Relaxed surfaces of BiSbO4 (Pnna)

Miller indices refer to the conventional cell with roughly a = 5.5 Å, b = 11.8 Å, c = 4.9 Å. A slab's termination, or an adsorbate's site, needn't be the most stable one. Unless it was free, the lattice is the bulk crystal's, which may come from another functional.

A (111) slab (12 Bi, 48 O and 12 Sb atoms), relaxed in r2SCAN+rVV10:
72
Lattice="7.4053 0 0 3.2008 12.3068 0 0 0 24.8799" pbc="T T F"
Bi 4.08 11.109 7.292
O 1.829 0.65 7.41
O 7.024 5.404 7.633
O 6.353 2.497 7.998
O 9.715 11.826 7.966
O 4.763 6.753 8.144
O 2.508 5.393 8.523
O 8.447 7.774 8.525
Sb 6.649 6.945 8.685
O 3.377 9.103 8.705
O 4.243 0.404 8.844
Sb 2.928 7.229 8.764
O 2.598 2.794 8.931
Bi 7.833 3.777 8.948
Bi 4.304 4.041 8.943
Sb 6.095 0.926 9.223
Sb 2.408 0.853 9.258
O 4.968 11.208 9.271
O 6.289 8.646 9.573
O 0.549 1.435 9.847
O 5.373 2.439 10.346
O 6.681 5.859 10.269
Bi 4.61 9.6 10.605
O 3.175 7.315 10.68
Bi 8.232 9.606 10.692
O 9.33 11.835 10.734
O 3.961 4.518 11.065
O 2.808 1.029 11.209
O 6.519 10.555 11.492
O 1.48 5.424 11.816
Sb 3.315 5.998 12.171
Sb 7.045 6.067 12.214
O 7.626 7.966 12.17
O 6.707 4.145 12.274
Bi 4.984 2.842 12.385
O 4.233 11.392 12.363
Bi 1.228 2.903 12.494
O 5.18 6.66 12.517
O 6.91 1.601 12.605
O 9.192 10.087 12.71
Sb 9.773 11.986 12.666
Sb 6.098 12.054 12.708
O 4.732 0.322 13.064
O 2.893 7.498 13.388
O 3.404 4.717 13.671
O 2.251 1.228 13.815
O 7.488 6.218 14.146
Bi 8.586 8.446 14.188
O 6.238 10.737 14.2
Bi 4.803 8.453 14.275
O 8.244 3.307 14.534
O 10.137 12.194 14.611
O 5.663 4.311 15.033
O 3.124 9.407 15.307
Sb 3.804 4.892 15.622
O 4.444 6.845 15.609
Sb 7.522 4.82 15.657
Bi 1.908 1.705 15.937
Bi 5.784 1.968 15.932
O 3.614 2.952 15.949
O 1.969 5.341 16.036
Sb 6.484 10.823 16.116
O 6.035 8.95 16.175
Sb 10.169 11.108 16.195
O 3.704 0.353 16.357
O 8.371 10.278 16.355
O 4.65 11.299 16.736
O 7.265 3.248 16.882
O 7.103 6.227 16.914
O 6.593 0.342 17.247
O 4.383 5.095 17.469
Bi 5.333 6.944 17.588

A (010) slab (4 Bi, 16 O and 4 Sb atoms), relaxed in r2SCAN+rVV10:
24
Lattice="4.8686 0 0 0 5.5799 0 0 0 26.2073" pbc="T T F"
Bi 3.44 3.93 7.831
O 4.248 0.267 8.276
O 0.399 3.161 8.39
O 2.67 2.249 9.472
O 2.261 4.824 9.471
Sb 3.651 0.631 10.08
Sb 1.134 3.339 10.175
O 4.645 4.605 10.82
O 0.187 1.757 10.853
O 2.842 0.5 11.894
O 1.896 3.31 12.005
Bi 3.56 4.204 13.051
Bi 1.308 1.376 13.156
O 2.973 2.27 14.202
O 2.026 5.08 14.313
O 0.223 0.975 15.388
O 4.681 3.823 15.354
Sb 3.735 2.241 16.032
Sb 1.218 4.949 16.127
O 2.607 0.756 16.737
O 2.198 3.331 16.735
O 4.47 2.419 17.817
O 0.62 5.313 17.932
Bi 1.429 1.65 18.376

A (301) slab (24 Bi, 96 O and 24 Sb atoms), relaxed in r2SCAN+rVV10 with the first 52 atoms held:
144
Lattice="11.7473 0 0 0 15.6353 0 0 0 25.2594" pbc="T T F"
O 9.537 1.021 10.705
O 8.084 8.839 10.705
O 2.211 6.083 11.079
O 3.663 13.901 11.079
O 1.14 3.776 11.506
O 7.014 6.402 11.453
Sb 8.811 7.21 11.549
O 4.734 11.594 11.506
O 10.607 14.22 11.453
Sb 8.811 15.028 11.549
O 8.084 3.289 11.572
O 9.537 11.107 11.572
Bi 5.874 1.862 11.74
Bi 0 9.68 11.74
Bi 0 1.973 11.782
Bi 5.874 9.79 11.782
O 7.014 0.059 12.016
O 2.211 0.545 11.95
Sb 2.937 4.443 11.972
O 10.607 7.876 12.016
O 3.663 8.363 11.95
Sb 2.937 12.26 11.972
O 4.734 5.25 12.069
O 1.14 13.068 12.069
O 9.537 5.569 12.443
O 8.084 13.387 12.443
O 3.663 2.814 12.817
O 2.211 10.631 12.817
O 4.734 0.506 13.243
O 10.607 3.132 13.19
O 1.14 8.324 13.243
O 7.014 10.95 13.19
O 9.537 0.02 13.309
Sb 8.811 3.94 13.287
O 8.084 7.837 13.309
Sb 8.811 11.758 13.287
Bi 5.874 6.41 13.477
Bi 0 6.521 13.52
Bi 0 14.228 13.477
Bi 5.874 14.338 13.52
Sb 2.937 1.173 13.71
O 2.211 5.093 13.688
Sb 2.937 8.99 13.71
O 3.663 12.911 13.688
O 1.14 1.981 13.806
O 7.014 4.607 13.754
O 4.734 9.798 13.806
O 10.607 12.424 13.754
O 8.084 2.299 14.18
O 9.537 10.117 14.18
O 3.663 7.362 14.554
O 2.211 15.179 14.554
O 8.68 7.034 6.67
O 8.941 14.852 6.67
Bi 10.548 0.438 7.319
Bi 7.073 8.256 7.319
O 4.208 2.436 7.675
O 1.665 10.254 7.675
O 10.708 5.318 7.757
O 6.913 13.136 7.757
O 9.199 1.754 8.072
O 8.422 9.572 8.072
O 1.429 4.002 8.202
Sb 8.955 5.872 8.203
O 4.444 11.819 8.202
Sb 8.666 13.69 8.203
Bi 5.468 0.77 8.295
Bi 0.406 8.587 8.295
O 1.997 7.177 8.55
O 3.877 14.995 8.55
O 7.147 6.625 8.659
O 10.474 14.442 8.659
Sb 2.803 2.914 8.831
O 8.16 4.219 8.805
Sb 3.071 10.732 8.831
O 9.461 12.037 8.805
O 1.864 1.407 9.422
O 4.01 9.225 9.422
Bi 0.112 5.038 9.613
O 4.625 6.796 9.576
Bi 5.761 12.856 9.613
O 1.248 14.614 9.576
O 6.907 1.936 9.697
O 10.714 9.754 9.697
Sb 8.779 2.594 9.79
Sb 8.842 10.411 9.79
O 9.659 6.615 9.853
O 7.962 14.433 9.853
Bi 5.9 5.257 10.035
Bi 11.721 13.074 10.035
O 10.618 3.299 10.115
O 7.003 11.116 10.115
O 3.716 3.831 10.212
Sb 3.013 7.614 10.197
O 2.157 11.648 10.212
Sb 2.86 15.431 10.197
O 4.525 1.025 10.267
O 1.349 8.843 10.267
O 9.59 4.552 15.047
O 10.398 7.358 14.993
O 8.031 12.37 15.047
O 7.223 15.175 14.993
Sb 8.887 0.769 15.062
O 4.744 5.084 15.145
Sb 8.734 8.587 15.062
O 1.129 12.902 15.145
Bi 0.026 3.126 15.224
Bi 5.848 10.944 15.224
O 3.785 1.768 15.407
O 2.089 9.585 15.407
Sb 2.905 5.789 15.47
Sb 2.968 13.607 15.47
Bi 5.986 3.345 15.646
O 1.033 6.447 15.563
Bi 11.635 11.163 15.646
O 4.84 14.264 15.563
O 10.499 1.587 15.683
O 7.122 9.405 15.683
O 7.737 6.976 15.838
O 9.884 14.794 15.838
Sb 8.677 5.468 16.429
Sb 8.944 13.286 16.429
O 2.287 4.164 16.454
O 3.587 11.981 16.454
O 1.273 1.758 16.601
O 4.6 9.576 16.601
O 7.871 1.205 16.709
O 9.75 9.023 16.709
Bi 11.341 7.613 16.965
Bi 6.28 15.431 16.965
Sb 3.081 2.511 17.057
O 7.303 4.381 17.057
Sb 2.792 10.328 17.057
O 10.318 12.199 17.057
O 3.325 6.629 17.188
O 2.548 14.447 17.188
O 4.835 3.065 17.502
O 1.039 10.882 17.502
O 10.082 5.946 17.585
O 7.539 13.764 17.585
Bi 1.2 0.127 17.94
Bi 4.674 7.945 17.94
O 2.806 1.349 18.589
O 3.068 9.166 18.589

A (001) slab (12 Bi, 48 O and 12 Sb atoms), relaxed in r2SCAN+rVV10:
72
Lattice="5.5799 0 0 0 11.7473 0 0 0 29.0717" pbc="T T F"
O 2.308 8.485 6.84
O 5.096 2.232 7.13
Bi 4.041 4.068 7.423
O 2.574 2.243 7.608
O 0.605 4.531 7.659
Bi 4.035 0.453 8.295
Sb 0.933 2.799 8.449
Sb 2.115 8.762 8.613
O 2.227 10.606 9.111
O 0.416 1.077 9.217
O 4.601 3.525 9.454
O 0.628 7.985 9.53
O 3.453 7.928 9.709
O 1.854 3.55 9.986
O 5.058 10.494 9.957
O 3.255 1.1 10.146
Sb 4.857 8.762 10.837
Bi 1.255 11.578 10.772
Bi 1.418 5.822 10.923
Sb 3.461 2.882 10.976
O 3.319 4.701 11.703
O 5.124 7.007 11.68
O 4.999 2.195 11.989
O 0.777 9.459 11.996
O 3.521 9.531 12.064
O 2.215 2.117 12.315
O 0.527 4.706 12.534
O 2.308 6.982 12.537
Sb 0.718 2.915 13.337
Bi 4.209 5.878 13.26
Sb 2.116 8.792 13.295
Bi 4.157 0.032 13.384
O 2.283 10.624 14.039
O 0.464 1.152 14.165
O 4.799 3.615 14.487
O 3.572 8.081 14.458
O 2.008 3.667 14.614
O 0.781 8.133 14.584
O 5.116 10.596 14.907
O 3.297 1.124 15.032
Sb 4.862 8.833 15.735
Bi 1.423 11.715 15.688
Sb 3.464 2.956 15.777
Bi 1.371 5.869 15.812
O 3.272 4.765 16.535
O 5.053 7.041 16.538
O 3.365 9.63 16.756
O 2.059 2.216 17.007
O 4.803 2.289 17.075
O 0.581 9.552 17.082
O 0.456 4.74 17.392
O 2.261 7.047 17.368
Bi 4.162 5.925 18.149
Sb 2.119 8.865 18.096
Sb 0.722 2.985 18.234
Bi 4.325 0.169 18.3
O 2.325 10.647 18.926
O 0.522 1.253 19.115
O 3.726 8.197 19.085
O 2.127 3.819 19.363
O 4.952 3.762 19.542
O 0.979 8.222 19.618
O 5.164 10.67 19.855
O 3.353 1.142 19.961
Sb 3.465 2.986 20.459
Sb 4.647 8.948 20.623
Bi 1.545 11.294 20.776
O 4.975 7.216 21.413
O 3.006 9.504 21.463
Bi 1.539 7.679 21.649
O 0.484 9.516 21.942
O 3.272 3.262 22.232

A (211) slab (20 Bi, 80 O and 20 Sb atoms), relaxed in r2SCAN+rVV10 with the first 48 atoms held:
120
Lattice="11.2226 0 0 4.2241 11.9942 0 0 0 26.5518" pbc="T T F"
O 5.251 8.48 11.076
O 10.857 8.48 11.079
O 8.512 9.541 11.233
Sb 7.673 1.656 11.493
Bi 10.187 4.66 11.469
Sb 12.597 7.651 11.503
Bi 6.688 10.657 11.469
O 13.38 9.455 11.65
O 12.011 5.777 11.693
O 3.134 6.813 11.972
O 8.751 6.814 11.969
O 6.89 3.372 12.071
O 5.657 5.691 12.11
O 3.797 2.249 12.212
O 9.413 2.25 12.209
O 11.759 3.286 12.488
O 14.614 11.602 12.531
Sb 11.173 1.412 12.678
Bi 2.361 4.403 12.712
Sb 4.874 7.407 12.688
Bi 10.084 10.4 12.712
O 8.26 11.516 12.948
O 1.69 0.583 13.102
O 7.296 0.583 13.105
O 12.25 7.992 13.447
O 6.633 7.991 13.45
O 4.288 9.053 13.604
Bi 5.963 4.171 13.84
Bi 13.686 10.168 13.84
Sb 3.449 1.168 13.863
Sb 8.373 7.163 13.874
O 9.156 8.967 14.021
O 7.787 5.289 14.064
O 4.526 6.325 14.34
O 10.132 6.325 14.343
O 2.666 2.883 14.442
O 12.656 5.203 14.481
O 5.189 1.761 14.58
O 10.795 1.761 14.583
O 7.535 2.797 14.859
O 10.389 11.113 14.902
Sb 6.949 0.923 15.049
Bi 9.359 3.915 15.083
Sb 11.872 6.918 15.059
Bi 5.86 9.912 15.083
O 4.035 11.027 15.319
O 3.072 0.094 15.475
O 8.688 0.095 15.472
O 12.185 8.627 6.672
O 2.734 6.426 7.241
O 8.957 3.379 7.358
O 7.593 0.507 7.459
O 12.288 3.555 7.741
Bi 11.098 10.214 7.705
Bi 10.496 4.758 7.84
Sb 13.526 8.158 7.942
O 1.622 0.746 8.011
Bi 7.616 11.765 8.092
O 4.115 8.829 8.199
O 10.405 1.137 8.426
O 4.468 1.563 8.428
Sb 8.617 1.762 8.351
O 9.666 8.929 8.669
O 12.87 9.82 8.849
Bi 3.073 5.169 8.97
Sb 0.829 2.113 9.105
O 5.016 6.33 9.171
Sb 5.663 8.177 9.235
O 6.345 9.971 9.215
O 7.41 7.349 9.438
O 13.105 7.157 9.602
O 10.755 3.606 9.693
O 9.837 6.105 9.695
O 7.9 2.786 9.825
O 2.425 2.839 10.013
O 4.826 3.811 10.01
O 3.374 0.109 10.218
O 8.473 0.311 10.274
Sb 4.26 1.937 10.319
Bi 6.6 4.909 10.335
Sb 9.167 7.902 10.253
Bi 14.344 11.002 10.313
O 0.389 1.019 10.743
O 5.93 1.039 10.823
O 13.616 7.536 15.728
O 7.934 7.555 15.809
Bi 1.724 3.665 16.217
Sb 4.064 6.638 16.233
Bi 9.426 9.567 16.238
Sb 10.378 0.673 16.299
O 11.073 8.263 16.278
O 4.949 8.465 16.333
O 3.497 4.763 16.541
O 5.898 5.736 16.539
O 11.646 5.789 16.727
O 6.44 1.418 16.949
O 9.708 2.469 16.857
O 8.79 4.968 16.859
O 0.913 1.226 17.114
Sb 2.66 0.397 17.317
O 6.203 10.597 17.337
O 3.308 2.245 17.38
Sb 7.494 6.461 17.446
Bi 5.25 3.405 17.581
O 10.9 10.748 17.703
O 14.104 11.639 17.883
O 3.856 7.011 18.123
O 9.141 7.437 18.125
Sb 10.929 6.813 18.201
O 8.432 11.739 18.353
O 6.701 7.829 18.541
Bi 4.931 8.803 18.46
Sb 6.02 0.416 18.61
Bi 9.049 3.816 18.712
O 7.258 5.019 18.811
Bi 12.672 10.355 18.847
O 11.953 8.068 19.093
O 10.588 5.196 19.194
O 5.589 2.148 19.311
O 11.585 11.941 19.88

A (311) slab (24 Bi, 96 O and 24 Sb atoms), relaxed in r2SCAN+rVV10 with the first 54 atoms held:
144
Lattice="12.7162 0 0 -5.5919 14.6011 0 0 0 24.9444" pbc="T T F"
O 1.521 3.596 10.615
O -2.839 7.826 10.668
Bi 6.681 12.924 10.732
Bi 9.432 5.725 10.774
O 6.235 10.822 10.839
O 7.467 0.452 10.892
O 6.013 8.266 11.104
O 3.277 1.797 11.193
O -0.647 1.873 11.225
O -0.755 5.165 11.264
Sb 1.315 1.76 11.392
Sb -1.481 9.06 11.392
O 1.655 12.36 11.475
O -2.209 12.979 11.477
Bi 4.937 0.502 11.634
Bi 2.187 7.702 11.592
O 3.742 9.826 11.749
Sb 5.809 6.444 11.833
O -0.123 10.445 11.751
Sb 3.013 13.745 11.833
O 7.879 3.039 11.961
O 7.771 6.331 12.001
O 3.847 6.406 12.032
O -4.48 14.539 12.121
O -0.343 7.752 12.334
O 8.013 11.983 12.386
Bi 10.409 2.479 12.451
Bi 7.568 9.881 12.493
O 9.963 0.377 12.558
O 5.603 4.608 12.61
O 4.149 12.423 12.823
O 1.413 5.954 12.912
O 10.205 6.029 12.944
O -2.619 9.321 12.983
Sb -0.549 5.916 13.111
Sb -3.345 13.216 13.111
O 5.383 1.915 13.194
O 1.519 2.534 13.195
Bi 0.323 11.858 13.311
Bi 3.073 4.658 13.353
O 3.605 0 13.469
O 1.878 13.982 13.468
Sb 6.741 3.3 13.552
Sb 3.945 10.6 13.552
O 6.015 7.195 13.68
O 5.907 10.487 13.72
O -0.752 4.094 13.84
O 1.983 10.563 13.751
O 11.741 1.538 14.105
O -2.207 11.908 14.053
Bi 8.545 6.635 14.17
Bi 5.704 14.037 14.212
O 8.099 4.534 14.277
O 3.739 8.764 14.329
O 6.646 6.559 7.011
O 3.728 13.826 7.012
O -4.115 14.242 6.978
O -2.463 8.251 7.339
O 0.752 7.863 7.358
Bi -4.632 12.189 7.406
Bi 1.682 14.356 7.366
O 5.281 4.168 7.823
Bi 7.79 8.209 7.799
O -2.684 11.615 7.832
O 3.336 2.104 7.895
O 1.619 4.841 8.134
Bi 2.474 6.803 8.056
Sb -0.936 7.791 8.249
Sb 2.424 0.548 8.333
O 7.938 1.388 8.367
Sb 6.626 5.332 8.494
O 6.054 9.216 8.517
Sb 4.079 12.694 8.543
O 5.997 12.82 8.484
O 2.09 12.736 8.655
O -0.765 3.468 8.775
O -1.09 5.993 8.791
O 3.876 10.86 9.018
O -1.866 14.066 9.114
Bi 11.291 1.617 9.151
O 7.84 4.016 9.236
O 8.004 6.619 9.171
O -0.394 12.04 9.335
O 1.002 0.971 9.54
Bi 4.02 3.495 9.459
O -4.293 12.627 9.482
Sb 0.331 4.825 9.63
O 3.431 8.247 9.689
O -0.373 8.894 9.715
Sb -2.268 12.105 9.693
Bi 1.21 10.929 9.927
O 5.486 5.677 10.029
O 1.46 6.511 9.962
O 5.693 2.215 10.139
Sb 7.664 2.256 10.117
Sb 4.912 9.497 10.07
O 4.201 13.599 10.249
O 9.649 2.301 10.294
O -2.665 10.397 10.483
O 7.925 1.963 14.462
O 8.327 10.059 14.65
O -4.532 13.362 14.695
Sb -2.403 10.104 14.827
O -0.433 10.145 14.805
Sb 0.348 2.863 14.875
O -0.226 6.683 14.916
Bi 4.051 1.431 15.017
O 3.801 5.849 14.982
O 5.633 3.466 15.229
Sb 7.529 0.255 15.251
O 1.829 4.113 15.255
Sb 4.929 7.535 15.314
O 4.258 11.389 15.405
Bi 1.24 8.865 15.485
O 3.961 14.334 15.463
O 5.654 0.32 15.609
O -2.579 8.344 15.709
O 9.973 5.741 15.774
Bi 6.686 10.743 15.794
O 1.535 12.895 15.831
O 1.385 1.5 15.927
O 6.351 6.367 16.153
O 6.026 8.892 16.169
O -2.421 14.225 16.289
O -0.794 3.144 16.427
Sb -1.365 7.028 16.45
Sb -4.411 14.268 16.402
O 6.388 14.141 16.46
O -2.678 10.972 16.578
Sb 2.837 11.812 16.611
Sb 6.196 4.569 16.696
O 3.642 7.519 16.81
Bi 2.786 5.557 16.888
O 1.925 10.256 17.05
O 7.944 0.745 17.113
Bi 10.187 4.151 17.146
O -0.021 8.192 17.122
Bi 9.893 0.171 17.539
O 7.723 4.109 17.606
O 4.508 4.497 17.586
Bi -2.013 12.605 17.579
O -1.386 5.801 17.933
O -4.06 13.135 17.932
O 3.784 12.72 17.967

A (121) slab (16 Bi, 64 O and 16 Sb atoms), relaxed in r2SCAN+rVV10:
96
Lattice="7.4053 0 0 -1.0037 13.8503 0 0 0 26.9452" pbc="T T F"
O 5.818 10.357 7.451
O 1.895 2.753 7.63
O 4.105 13.105 7.596
O 2.746 5.991 7.8
O 0.202 0.433 7.86
O 1.771 8.978 8.109
O 5.933 2.689 8.234
Bi 4.169 11.098 8.4
Sb 5.75 0.785 8.507
Sb 1.905 1.072 8.619
Bi 0.196 10.601 8.583
O 5.535 5.491 8.694
Bi 0.162 3.949 8.76
Bi 3.668 4.391 8.79
O 3.827 1.355 8.921
O 0.404 6.619 8.998
Sb 2.247 7.398 9.062
O 4.221 7.989 9.307
Sb 6.012 7.221 9.424
O 1.04 13.17 9.495
O 6.695 9.011 9.814
O 1.034 2.168 9.946
O 5.599 11.692 9.869
O 6.01 0.565 10.401
O 2.743 5.691 10.373
O 2.025 8.278 10.824
O 0.772 10.937 10.899
O 7.072 3.98 10.981
O 3.243 12.187 10.992
O 6.084 6.87 11.313
Sb 1.39 12.729 11.42
Sb 5.111 12.693 11.482
O 2.679 0.791 11.838
Bi 3.935 8.942 11.922
Bi 0.344 9.127 11.901
Bi 0.716 2.126 12.039
Bi 4.378 2.071 11.986
O 2.44 3.411 12.007
O 4.662 4.627 12.028
O -0.472 13.288 11.952
Sb 6.496 5.225 12.367
Sb 2.826 5.304 12.353
O 5.327 11.077 12.62
O 0.964 5.884 12.665
O 5.407 0.123 12.846
O 3.482 7.071 12.925
O 2.255 9.689 13.006
O 1.644 12.367 13.372
O 6.765 3.673 13.573
O 6.154 6.352 13.939
O 4.927 8.969 14.02
O 4.006 2.068 14.099
O 3.082 4.963 14.325
O 0.039 10.157 14.28
Sb 5.583 10.736 14.592
Sb 1.914 10.815 14.578
Bi 1.291 0.064 14.906
O 3.747 11.414 14.918
O 5.969 12.629 14.938
Bi 5.035 0.12 14.959
O 1.476 2.753 14.993
Bi 0.66 6.914 15.044
Bi 4.474 7.099 15.023
O 6.734 1.4 15.108
Sb 3.298 3.347 15.463
Sb 7.019 3.312 15.525
O 2.325 9.171 15.632
O 5.166 3.853 15.953
O 0.232 5.103 16.046
O 1.337 12.06 15.964
O 6.385 7.763 16.121
O 3.403 1.625 16.544
O 5.666 10.349 16.572
O 0.974 0.022 16.999
O 2.81 4.349 17.077
O 1.714 7.03 17.131
O -0.036 2.87 17.45
Sb 2.397 8.82 17.521
O 4.188 8.052 17.638
Sb 6.162 8.643 17.883
O 0.6 9.421 17.947
O 5.586 0.836 18.025
Bi 4.741 11.649 18.155
Bi 0.842 12.092 18.185
Sb 0.103 1.118 18.327
O 2.874 10.55 18.251
Sb 3.663 1.406 18.438
Bi 0.808 5.44 18.363
Bi 4.24 4.943 18.545
O 2.476 13.352 18.711
O 6.638 7.063 18.837
O 1.805 1.757 19.086
O 5.664 10.05 19.145
O 4.304 2.935 19.349
O -0.891 13.288 19.315
O 2.591 5.684 19.495

A (011) slab (12 Bi, 48 O and 12 Sb atoms), relaxed in r2SCAN+rVV10:
72
Lattice="5.5799 0 0 0 12.7162 0 0 0 29.6401" pbc="T T F"
O 3.643 2.525 6.504
Sb 3.337 2.194 8.248
O 1.718 1.287 8.712
O 0.401 7.328 8.978
O 4.572 1.071 9.186
Bi 4.199 11.215 9.191
O 3.195 3.777 9.326
Bi 1.042 5.174 9.269
O 2.419 10.109 9.329
O 0.311 3.285 10.275
O 5.112 9.631 10.341
Sb 0.638 1.329 10.365
O 0.514 12.115 10.421
Sb 4.964 7.694 10.528
O 4.922 5.689 10.579
O 2.143 5.467 11.079
O 3.378 11.841 11.104
Bi 1.578 10.41 11.182
Bi 3.969 3.928 11.346
O 3.329 7.926 11.533
O 2.199 1.616 11.572
O 4.981 1.546 11.921
O 0.632 7.884 11.974
Sb 3.502 0.407 12.569
Sb 2.09 6.723 12.604
O 3.583 5.633 13.33
O 2.04 12.033 13.388
O 0.779 5.562 13.481
O 4.806 11.942 13.471
Bi 1.369 3.087 13.76
Bi 4.218 9.53 13.778
O 3.266 1.734 14.002
O 2.358 8.035 14.027
O 0.509 1.419 14.819
O 5.071 3.841 14.821
Sb 4.886 5.806 14.828
O 5.086 7.776 14.791
O 0.494 10.201 14.849
Sb 0.694 12.17 14.812
O 2.314 3.526 15.638
O 3.222 9.942 15.613
Bi 4.211 2.174 15.88
Bi 1.362 8.447 15.862
O 0.774 6.035 16.169
O 4.801 12.414 16.159
O 3.54 5.943 16.252
O 1.997 12.343 16.31
Sb 3.49 11.254 17.036
Sb 2.078 4.853 17.071
O 0.599 3.714 17.719
O 4.948 10.093 17.666
O 3.381 3.644 18.068
O 2.251 10.051 18.107
Bi 1.611 1.333 18.294
O 2.202 6.136 18.536
Bi 4.002 7.567 18.459
O 3.437 12.51 18.561
Sb 0.616 10.282 19.112
O 0.658 12.288 19.061
O 5.066 5.861 19.219
Sb 4.942 3.931 19.275
O 0.468 8.346 19.3
O 5.269 1.975 19.365
O 2.385 1.483 20.314
O 3.161 7.867 20.311
Bi 4.538 0.086 20.371
Bi 1.381 6.761 20.449
O 1.008 4.189 20.454
O 5.179 10.649 20.662
O 3.862 3.973 20.928
Sb 2.243 3.066 21.392
O 1.937 2.735 23.136
